Relaxed structures from a DFT study of pyridine adsorbed on bare InP(110)

They can include metastable forms and reference structures, such as a clean host or a free molecule. Learned potentials proposed many of the starting structures, and made any amorphous part.

A slab (C5H5In30NP30), relaxed in r2SCAN+rVV10 with the first 24 atoms held:
71
Lattice="12.4857 0 0 0 11.7716 0 0 0 30" pbc="T T F"
P 2.082 1.655 5
P 6.243 1.657 5.001
P 10.404 1.655 5
P 2.081 7.543 5.002
P 6.243 7.545 5.001
P 10.405 7.543 5.002
In 0 0.414 5.651
In 4.163 0.413 5.651
In 8.323 0.413 5.651
In 0 6.3 5.651
In 4.162 6.301 5.651
In 8.323 6.301 5.651
In 2.083 2.927 7.23
In 6.243 2.928 7.231
In 10.403 2.927 7.23
In 2.08 8.813 7.234
In 6.243 8.815 7.232
In 10.406 8.813 7.234
P 0 4.403 7.308
P 4.162 4.407 7.311
P 8.323 4.407 7.311
P 0 10.293 7.313
P 4.161 10.292 7.313
P 8.325 10.292 7.313
In 0.003 0.008 9.393
In 4.159 0.001 9.409
In 8.319 0.006 9.391
P 2.083 1.504 9.388
P 6.239 1.502 9.383
P 10.402 1.501 9.385
In 0.004 5.898 9.381
In 4.163 5.897 9.387
In 8.325 5.905 9.383
P 2.084 7.397 9.392
P 6.242 7.4 9.395
P 10.41 7.398 9.392
P 0.012 4.386 11.441
P 8.318 4.406 11.448
In 6.24 2.913 11.539
In 10.404 2.938 11.526
P 4.162 4.392 11.456
In 2.098 8.826 11.543
In 6.218 8.829 11.548
In 10.404 8.823 11.546
P 0.004 10.294 11.481
P 4.159 10.326 11.502
P 8.318 10.292 11.478
In 2.095 2.896 11.56
In 0.011 0.44 13.12
In 8.338 0.446 13.103
In 4.16 6.278 13.112
In 8.318 6.291 13.107
In 12.46 6.271 13.092
In 4.188 0.31 13.356
P 2.085 1.661 13.791
P 6.273 1.688 13.768
P 10.415 1.677 13.766
P 2.06 7.496 13.751
P 6.235 7.525 13.773
P 10.399 7.53 13.773
H 2.254 10.355 15.162
N 4.276 10.753 15.245
H 6.303 11.041 15.452
C 3.172 10.151 15.701
C 5.441 10.529 15.865
C 3.191 9.308 16.799
C 5.543 9.707 16.971
H 2.276 8.829 17.119
C 4.397 9.085 17.448
H 6.507 9.549 17.434
H 4.447 8.429 18.307

A slab (C5H5In30NP30), relaxed in r2SCAN+rVV10 with the first 24 atoms held:
71
Lattice="12.4857 0 0 0 11.7716 0 0 0 30" pbc="T T F"
P 2.082 1.655 5
P 6.243 1.657 5.001
P 10.404 1.655 5
P 2.081 7.543 5.002
P 6.243 7.545 5.001
P 10.405 7.543 5.002
In 0 0.414 5.651
In 4.163 0.413 5.651
In 8.323 0.413 5.651
In 0 6.3 5.651
In 4.162 6.301 5.651
In 8.323 6.301 5.651
In 2.083 2.927 7.23
In 6.243 2.928 7.231
In 10.403 2.927 7.23
In 2.08 8.813 7.234
In 6.243 8.815 7.232
In 10.406 8.813 7.234
P 0 4.403 7.308
P 4.162 4.407 7.311
P 8.323 4.407 7.311
P 0 10.293 7.313
P 4.161 10.292 7.313
P 8.325 10.292 7.313
In 0.003 0.007 9.391
In 4.163 0.001 9.408
In 8.319 0.007 9.393
P 2.083 1.502 9.383
P 6.24 1.504 9.389
P 10.405 1.501 9.385
In 4.161 5.897 9.387
In 8.318 5.9 9.384
In 12.483 5.902 9.38
P 2.08 7.398 9.395
P 6.238 7.399 9.392
P 10.4 7.397 9.392
P 0.003 4.403 11.445
P 8.308 4.388 11.444
In 2.083 2.914 11.537
In 10.401 2.938 11.526
P 4.161 4.393 11.457
In 2.102 8.828 11.547
In 6.223 8.826 11.543
In 10.405 8.822 11.546
P 0.004 10.293 11.478
P 4.161 10.325 11.5
P 8.318 10.293 11.48
In 6.227 2.895 11.562
In 8.311 0.437 13.12
In 12.469 0.449 13.101
In 0.002 6.288 13.104
In 4.162 6.28 13.113
In 8.345 6.274 13.095
In 4.132 0.306 13.355
P 2.049 1.69 13.766
P 6.235 1.656 13.793
P 10.391 1.677 13.765
P 2.084 7.522 13.771
P 6.26 7.501 13.754
P 10.41 7.529 13.772
H 6.039 10.356 15.206
N 4.015 10.747 15.243
H 1.982 11.027 15.404
C 5.11 10.15 15.725
C 2.837 10.521 15.838
C 5.069 9.312 16.827
C 2.713 9.703 16.944
H 5.978 8.838 17.17
C 3.85 9.088 17.45
H 1.738 9.544 17.386
H 3.786 8.435 18.311

A slab (C5H5In30NP30), relaxed in r2SCAN+rVV10 with the first 24 atoms held:
71
Lattice="12.4857 0 0 0 11.7716 0 0 0 30" pbc="T T F"
P 2.082 1.655 5
P 6.243 1.657 5.001
P 10.404 1.655 5
P 2.081 7.543 5.002
P 6.243 7.545 5.001
P 10.405 7.543 5.002
In 0 0.414 5.651
In 4.163 0.413 5.651
In 8.323 0.413 5.651
In 0 6.3 5.651
In 4.162 6.301 5.651
In 8.323 6.301 5.651
In 2.083 2.927 7.23
In 6.243 2.928 7.231
In 10.403 2.927 7.23
In 2.08 8.813 7.234
In 6.243 8.815 7.232
In 10.406 8.813 7.234
P 0 4.403 7.308
P 4.162 4.407 7.311
P 8.323 4.407 7.311
P 0 10.293 7.313
P 4.161 10.292 7.313
P 8.325 10.292 7.313
In 0.007 0.029 9.378
In 4.162 0.023 9.38
In 8.325 0.022 9.378
P 2.086 1.526 9.394
P 6.245 1.52 9.395
P 10.405 1.52 9.396
In 4.165 5.885 9.397
In 8.322 5.875 9.421
In 12.483 5.881 9.393
P 2.08 7.378 9.384
P 6.245 7.38 9.383
P 10.403 7.376 9.378
P 0.007 10.288 11.43
P 4.165 10.274 11.429
P 8.326 10.268 11.425
P 4.17 4.414 11.495
P 8.323 4.434 11.535
P 12.48 4.412 11.493
In 2.082 8.809 11.526
In 6.248 8.792 11.537
In 10.414 8.806 11.516
In 2.082 2.942 11.557
In 6.255 2.935 11.557
In 10.389 2.938 11.558
In 0.01 0.386 13.101
In 4.13 0.372 13.094
In 8.323 0.364 13.087
In 0.001 6.332 13.133
In 4.183 6.329 13.142
In 8.344 6.231 13.345
P 2.077 1.637 13.778
P 6.226 1.58 13.751
P 10.404 1.602 13.764
P 2.09 7.562 13.773
P 6.246 7.59 13.776
P 10.432 7.611 13.75
H 8.118 3.286 14.682
N 8.443 5.189 15.402
C 8.302 3.872 15.572
H 8.773 7.029 16.275
C 8.659 5.969 16.472
C 8.372 3.277 16.821
H 8.252 2.205 16.904
C 8.744 5.45 17.75
C 8.599 4.078 17.928
H 8.921 6.112 18.587
H 8.662 3.644 18.918
